Relaxed crystal structures

NaU3O8 (P-62m), relaxed in r2SCAN+rVV10:
{"group": "P-62m", "cell": {"a": 6.877, "c": 4.199}, "sites": [["Na", "1a", 0, 0, 0], ["U", "3g", 0.3603, 0, 0.5], ["O", "2d", "1/3", "2/3", 0.5], ["O", "3f", 0.3446, 0, 0], ["O", "3g", 0.7596, 0, 0.5]]}

NaBe4O4 (P-6m2), relaxed in r2SCAN+rVV10:
{"group": "P-6m2", "cell": {"a": 5.313, "c": 6.624}, "sites": [["Na", "1b", 0, 0, 0.5], ["Be", "1e", "2/3", "1/3", 0], ["Be", "3j", 0.1674, 0.8326, 0], ["O", "1c", "1/3", "2/3", 0], ["O", "3j", 0.8338, 0.1662, 0]]}

NaLiBe3O4 (P-6m2), relaxed in r2SCAN+rVV10:
{"group": "P-6m2", "cell": {"a": 5.545, "c": 4.146}, "sites": [["Na", "1b", 0, 0, 0.5], ["Li", "1e", "2/3", "1/3", 0], ["Be", "3j", 0.1677, 0.8323, 0], ["O", "1c", "1/3", "2/3", 0], ["O", "3j", 0.8483, 0.1517, 0]]}
